Relaxed structures from a DFT study of Al(CH3CH(CH2)CH3)I2 adsorbed on Al/Sc-terminated Al3Sc(111)

They can include metastable forms and reference structures, such as a clean host or a free molecule. Learned potentials proposed many of the starting structures, and made any amorphous part.

A slab (Al49C4H9I2Sc16), relaxed in rev-vdW-DF2 with the first 32 atoms held:
80
Lattice="11.5808 0 0 -5.7904 10.0292 0 0 0 27.5" pbc="T T F"
Sc 0 0 6
Al 2.895 0 6
Sc 5.79 0 6
Al 8.686 0 6
Al -1.448 2.507 6
Al 1.448 2.507 6
Al 4.343 2.507 6
Al 7.238 2.507 6
Sc -2.895 5.015 6
Al 0 5.015 6
Sc 2.895 5.015 6
Al 5.79 5.015 6
Al -4.343 7.522 6
Al -1.448 7.522 6
Al 1.448 7.522 6
Al 4.343 7.522 6
Al 1.448 0.836 8.364
Al 4.343 0.836 8.364
Al 7.238 0.836 8.364
Al 10.133 0.836 8.364
Sc 0 3.343 8.364
Al 2.895 3.343 8.364
Sc 5.79 3.343 8.364
Al 8.686 3.343 8.364
Al -1.448 5.85 8.364
Al 1.448 5.85 8.364
Al 4.343 5.85 8.364
Al 7.238 5.85 8.364
Sc -2.895 8.358 8.364
Al 0 8.358 8.364
Sc 2.895 8.358 8.364
Al 5.79 8.358 8.364
Sc 2.905 1.662 10.732
Sc 8.68 1.678 10.704
Al 1.43 4.183 10.748
Sc -0.003 6.682 10.694
Sc 5.779 6.693 10.723
Al -4.37 9.187 10.744
Al -0.006 1.688 10.808
Al 5.795 1.688 10.768
Al -1.42 4.157 10.768
Al 4.349 4.187 10.76
Al 7.191 4.16 10.776
Al -2.905 6.722 10.766
Al 2.886 6.723 10.777
Al -1.454 9.173 10.761
Al 1.453 9.19 10.791
Al 4.321 9.2 10.801
Al 1.428 2.54 13.141
Al 4.35 2.618 13.121
Sc 2.865 5.035 13.121
Sc 8.669 5.006 13.051
Al -2.969 9.939 13.064
Sc 5.729 0.018 13.162
Al -1.469 2.544 13.227
Al 7.216 2.526 13.242
Al -0.046 4.989 13.189
Al -4.3 7.507 13.194
Al -1.476 7.476 13.183
Al 4.269 7.523 13.191
Al 1.429 7.559 13.228
Al 2.837 10.017 13.216
Sc 5.783 10.028 13.247
Al 5.77 5.015 13.282
H 2.024 4.598 15.256
Al 1.742 1.434 15.515
I 4.354 0.324 15.827
H 3.359 5.631 15.948
C 2.528 4.946 16.187
I 5.758 9.586 16.222
H 3.88 3.316 16.492
H 1.756 5.527 16.72
C 2.992 3.739 17.003
C 1.893 2.661 17.079
H 0.908 3.128 17.265
H 2.079 1.991 17.938
H 4.225 4.966 18.33
C 3.443 4.192 18.395
H 3.849 3.347 18.971
H 2.595 4.61 18.961

A slab (Al49C4H9I2Sc16), relaxed in rev-vdW-DF2 with the first 32 atoms held:
80
Lattice="11.5808 0 0 -5.7904 10.0292 0 0 0 27.5" pbc="T T F"
Sc 0 0 6
Al 2.895 0 6
Sc 5.79 0 6
Al 8.686 0 6
Al -1.448 2.507 6
Al 1.448 2.507 6
Al 4.343 2.507 6
Al 7.238 2.507 6
Sc -2.895 5.015 6
Al 0 5.015 6
Sc 2.895 5.015 6
Al 5.79 5.015 6
Al -4.343 7.522 6
Al -1.448 7.522 6
Al 1.448 7.522 6
Al 4.343 7.522 6
Al 1.448 0.836 8.364
Al 4.343 0.836 8.364
Al 7.238 0.836 8.364
Al 10.133 0.836 8.364
Sc 0 3.343 8.364
Al 2.895 3.343 8.364
Sc 5.79 3.343 8.364
Al 8.686 3.343 8.364
Al -1.448 5.85 8.364
Al 1.448 5.85 8.364
Al 4.343 5.85 8.364
Al 7.238 5.85 8.364
Sc -2.895 8.358 8.364
Al 0 8.358 8.364
Sc 2.895 8.358 8.364
Al 5.79 8.358 8.364
Sc 2.887 1.671 10.7
Sc 8.674 1.678 10.729
Al -1.46 4.17 10.745
Al -2.909 6.698 10.748
Sc 0.013 6.68 10.736
Sc 5.791 6.692 10.698
Al 1.443 9.215 10.741
Al -0.007 1.72 10.778
Al 5.773 1.688 10.798
Al 1.439 4.163 10.77
Al 4.348 4.175 10.797
Al 7.198 4.169 10.776
Al 2.913 6.699 10.76
Al -4.313 9.179 10.767
Al -1.467 9.19 10.809
Al 4.308 9.18 10.769
Sc 0.006 0.008 13.051
Al -0.084 4.945 13.096
Sc 8.666 5.027 13.116
Al -1.485 7.528 13.128
Al 1.502 7.623 13.057
Al 2.866 0.003 13.237
Sc 5.803 0.008 13.226
Al 1.428 2.504 13.231
Al 4.325 2.556 13.228
Al 7.201 2.58 13.187
Al 5.753 5.018 13.245
Sc 2.846 5.055 13.168
Al -4.335 7.564 13.202
Al 4.362 7.554 13.224
Al 2.947 9.995 13.184
Al -1.447 2.521 13.28
H -2.022 5.312 15.368
Al -0.475 7.901 15.524
I 1.516 5.893 15.814
H 7.877 4.832 15.872
H -3.517 7.295 15.874
I 6.431 0.222 16.173
C -2.767 5.318 16.198
C -3.017 6.742 16.695
H -2.322 4.682 16.981
C -1.712 7.48 17.035
H -1.953 8.462 17.483
H 6.649 6.224 17.615
H -1.15 6.922 17.808
C 7.595 6.722 17.882
H -4.22 7.743 18.217
H -3.545 6.18 18.735

A slab (Al49C4H9I2Sc16), relaxed in rev-vdW-DF2 with the first 32 atoms held:
80
Lattice="11.5808 0 0 -5.7904 10.0292 0 0 0 27.5" pbc="T T F"
Sc 0 0 6
Al 2.895 0 6
Sc 5.79 0 6
Al 8.686 0 6
Al -1.448 2.507 6
Al 1.448 2.507 6
Al 4.343 2.507 6
Al 7.238 2.507 6
Sc -2.895 5.015 6
Al 0 5.015 6
Sc 2.895 5.015 6
Al 5.79 5.015 6
Al -4.343 7.522 6
Al -1.448 7.522 6
Al 1.448 7.522 6
Al 4.343 7.522 6
Al 1.448 0.836 8.364
Al 4.343 0.836 8.364
Al 7.238 0.836 8.364
Al 10.133 0.836 8.364
Sc 0 3.343 8.364
Al 2.895 3.343 8.364
Sc 5.79 3.343 8.364
Al 8.686 3.343 8.364
Al -1.448 5.85 8.364
Al 1.448 5.85 8.364
Al 4.343 5.85 8.364
Al 7.238 5.85 8.364
Sc -2.895 8.358 8.364
Al 0 8.358 8.364
Sc 2.895 8.358 8.364
Al 5.79 8.358 8.364
Sc 8.69 1.668 10.708
Al 7.223 4.164 10.748
Sc 0.001 6.671 10.703
Sc 5.793 6.712 10.697
Al -4.347 9.181 10.728
Al 0.001 1.706 10.765
Sc 2.902 1.655 10.758
Al 5.807 1.677 10.755
Al -1.418 4.154 10.769
Al 1.438 4.165 10.794
Al 4.367 4.176 10.798
Al -2.895 6.699 10.755
Al 2.888 6.694 10.786
Al -1.471 9.166 10.799
Al 1.454 9.175 10.78
Al 4.288 9.175 10.758
Sc 5.751 10.024 13.035
Al 4.337 2.534 13.102
Sc 8.669 4.997 13.099
Al 5.822 5.143 13.109
Al -1.449 2.511 13.234
Al 1.367 2.479 13.215
Al 7.208 2.516 13.151
Al -0.046 4.958 13.201
Sc 2.906 5.007 13.241
Al -1.471 7.44 13.174
Al -4.316 7.567 13.207
Al 1.458 7.561 13.182
Al 4.309 7.577 13.194
Al -3.011 9.993 13.214
Sc -0.031 10.026 13.172
Al 2.872 10.008 13.244
Al 4.899 4.001 15.263
H 7.815 5.096 15.417
I 4.269 0.069 15.673
H 7.64 2.591 15.842
H -2.23 4.364 16.05
I 2.603 5.062 16.223
C 8.296 4.586 16.282
C 7.521 3.324 16.667
C 6.022 3.61 16.856
H 8.281 5.329 17.097
H 5.531 2.749 17.345
H 5.886 4.466 17.545
H 9.205 2.471 17.771
C 8.135 2.689 17.919
H 7.627 1.746 18.171
H 8.042 3.366 18.784

A slab (Al49C4H9I2Sc16), relaxed in rev-vdW-DF2 with the first 32 atoms held:
80
Lattice="11.5808 0 0 -5.7904 10.0292 0 0 0 27.5" pbc="T T F"
Sc 0 0 6
Al 2.895 0 6
Sc 5.79 0 6
Al 8.686 0 6
Al -1.448 2.507 6
Al 1.448 2.507 6
Al 4.343 2.507 6
Al 7.238 2.507 6
Sc -2.895 5.015 6
Al 0 5.015 6
Sc 2.895 5.015 6
Al 5.79 5.015 6
Al -4.343 7.522 6
Al -1.448 7.522 6
Al 1.448 7.522 6
Al 4.343 7.522 6
Al 1.448 0.836 8.364
Al 4.343 0.836 8.364
Al 7.238 0.836 8.364
Al 10.133 0.836 8.364
Sc 0 3.343 8.364
Al 2.895 3.343 8.364
Sc 5.79 3.343 8.364
Al 8.686 3.343 8.364
Al -1.448 5.85 8.364
Al 1.448 5.85 8.364
Al 4.343 5.85 8.364
Al 7.238 5.85 8.364
Sc -2.895 8.358 8.364
Al 0 8.358 8.364
Sc 2.895 8.358 8.364
Al 5.79 8.358 8.364
Sc 2.884 1.68 10.724
Sc 8.678 1.674 10.705
Al 4.341 4.167 10.747
Sc 0.002 6.691 10.699
Al 2.881 6.705 10.741
Sc 5.805 6.679 10.723
Al -4.35 9.22 10.75
Al -0.016 1.688 10.808
Al 5.783 1.719 10.776
Al -1.443 4.178 10.797
Al 1.404 4.165 10.776
Al 7.228 4.165 10.769
Al -2.879 6.701 10.763
Al -1.486 9.182 10.773
Al 1.478 9.181 10.772
Al 4.329 9.193 10.803
Sc 5.787 0.015 13.056
Sc 2.87 5.031 13.077
Al 5.698 4.953 13.109
Al 4.301 7.519 13.107
Al -4.304 7.626 13.062
Al 7.209 2.516 13.245
Al -1.465 2.565 13.226
Al 1.416 2.572 13.219
Sc 8.634 5.061 13.171
Al -1.43 7.564 13.202
Al 1.45 7.564 13.215
Al -2.867 10.003 13.203
Al 2.848 10.027 13.223
Sc 11.574 0.004 13.258
Al 4.333 2.53 13.278
Al -0.034 5.018 13.252
H 3.038 5.77 15.397
Al 5.33 7.727 15.505
I 7.55 6.062 15.867
I 0.319 0.141 16.249
H 4.911 4.517 16.506
C 3.166 5.843 16.513
H 3.357 3.681 16.738
H 1.18 6.735 16.709
C 3.939 7.141 16.806
H 3.242 8.001 16.801
H 1.197 4.958 16.865
C 3.921 4.597 16.977
C 1.753 5.88 17.103
H 4.368 7.1 17.823
H 4.069 4.631 18.069
H 1.801 5.979 18.199

A slab (Al49C4H9I2Sc16), relaxed in rev-vdW-DF2 with the first 32 atoms held:
80
Lattice="11.5808 0 0 -5.7904 10.0292 0 0 0 27.5" pbc="T T F"
Sc 0 0 6
Al 2.895 0 6
Sc 5.79 0 6
Al 8.686 0 6
Al -1.448 2.507 6
Al 1.448 2.507 6
Al 4.343 2.507 6
Al 7.238 2.507 6
Sc -2.895 5.015 6
Al 0 5.015 6
Sc 2.895 5.015 6
Al 5.79 5.015 6
Al -4.343 7.522 6
Al -1.448 7.522 6
Al 1.448 7.522 6
Al 4.343 7.522 6
Al 1.448 0.836 8.364
Al 4.343 0.836 8.364
Al 7.238 0.836 8.364
Al 10.133 0.836 8.364
Sc 0 3.343 8.364
Al 2.895 3.343 8.364
Sc 5.79 3.343 8.364
Al 8.686 3.343 8.364
Al -1.448 5.85 8.364
Al 1.448 5.85 8.364
Al 4.343 5.85 8.364
Al 7.238 5.85 8.364
Sc -2.895 8.358 8.364
Al 0 8.358 8.364
Sc 2.895 8.358 8.364
Al 5.79 8.358 8.364
Sc 2.894 1.677 10.705
Sc 8.669 1.665 10.738
Al -1.438 4.184 10.746
Al 7.223 4.187 10.749
Sc -0.006 6.683 10.704
Sc 5.795 6.696 10.726
Al 4.354 9.188 10.742
Al 0 1.688 10.805
Al 5.778 1.692 10.772
Al 1.412 4.158 10.771
Al 4.382 4.163 10.772
Al -2.894 6.728 10.773
Al 2.894 6.723 10.766
Al -4.332 9.202 10.792
Al -1.468 9.187 10.803
Al 1.446 9.175 10.759
Sc 2.902 5.006 13.05
Al -1.425 2.543 13.137
Al 7.218 2.613 13.107
Sc -2.874 5.024 13.103
Al 2.953 9.934 13.065
Sc 5.846 0.019 13.162
Al 1.468 2.533 13.239
Al 4.361 2.536 13.224
Al 0.018 4.984 13.217
Al -4.258 7.522 13.183
Al 1.474 7.498 13.197
Al 4.285 7.49 13.195
Al -2.854 10.014 13.225
Sc 5.789 10.023 13.235
Al 5.79 5.008 13.275
Al -1.433 7.542 13.262
H 8.467 4.293 15.385
Al 9.904 1.477 15.521
I 7.233 0.59 15.832
H -1.789 5.297 16.103
I 5.763 9.47 16.173
C -2.747 4.794 16.311
H 8.091 5.558 16.586
H -0.528 3.212 16.939
C -1.501 2.7 17.086
C 8.995 3.739 17.411
H 8.026 3.216 17.517
H 10.22 2.038 17.959
C -2.284 4.436 18.744
H -1.331 4.986 18.684
H 8.506 5.155 19.008
H 9.381 3.705 19.561
